Relaxed crystal structures

SrBi4S7 (Cm), relaxed in r2SCAN+rVV10:
{"group": "Cm", "cell": {"a": 13.95, "b": 4.025, "c": 11.572, "beta": 102.98}, "sites": [["Sr", "2a", 0, 0, 0], ["Bi", "2a", 0.1485, 0, 0.4674], ["Bi", "2a", 0.2497, 0, 0.8687], ["Bi", "2a", 0.4378, 0, 0.5933], ["Bi", "2a", 0.7695, 0, 0.198], ["S", "2a", 0.0708, 0, 0.6774], ["S", "2a", 0.1468, 0, 0.2313], ["S", "2a", 0.3769, 0, 0.0832], ["S", "2a", 0.5137, 0, 0.4023], ["S", "2a", 0.6483, 0, 0.9776], ["S", "2a", 0.808, 0, 0.4601], ["S", "2a", 0.8453, 0, 0.7809]]}

Sr7PbS8 (Fm-3m), relaxed in r2SCAN+rVV10:
{"group": "Fm-3m", "cell": {"a": 12.019}, "sites": [["Pb", "4a", 0, 0, 0], ["Sr", "4b", 0.5, 0.5, 0.5], ["Sr", "24d", 0, 0.25, 0.25], ["S", "24e", 0.2508, 0, 0], ["S", "8c", 0.25, 0.25, 0.25]]}

Sr7PbS8 (P4/mmm), relaxed in r2SCAN+rVV10:
{"group": "P4/mmm", "cell": {"a": 8.5, "c": 6.005}, "sites": [["Pb", "1a", 0, 0, 0], ["Sr", "1c", 0.5, 0.5, 0], ["Sr", "2f", 0, 0.5, 0], ["Sr", "4k", 0.2492, 0.2492, 0.5], ["S", "4j", 0.2506, 0.2506, 0], ["S", "1b", 0, 0, 0.5], ["S", "1d", 0.5, 0.5, 0.5], ["S", "2e", 0, 0.5, 0.5]]}

SrAu2S2 (I41/amd), relaxed in r2SCAN+rVV10:
{"group": "I4_1/amd", "origin": 2, "cell": {"a": 6.139, "c": 12.59}, "sites": [["Sr", "4a", 0, 0.75, 0.125], ["Au", "8d", 0, 0, 0.5], ["S", "8e", 0, 0.25, 0.6377]]}

BaSrS2 (R-3m), relaxed in r2SCAN+rVV10:
{"group": "R-3m", "cell": {"a": 4.382, "c": 21.543}, "sites": [["Ba", "3a", 0, 0, 0], ["Sr", "3b", 0, 0, 0.5], ["S", "6c", 0, 0, 0.2453]]}

SrMgS2 (R-3m), relaxed in r2SCAN+rVV10:
{"group": "R-3m", "cell": {"a": 3.963, "c": 19.46}, "sites": [["Sr", "3a", 0, 0, 0], ["Mg", "3b", 0, 0, 0.5], ["S", "6c", 0, 0, 0.2388]]}

SrS2 (Pa-3), relaxed in r2SCAN+rVV10:
{"group": "Pa-3", "cell": {"a": 6.941}, "sites": [["Sr", "4a", 0, 0, 0], ["S", "8c", 0.4124, 0.4124, 0.4124]]}
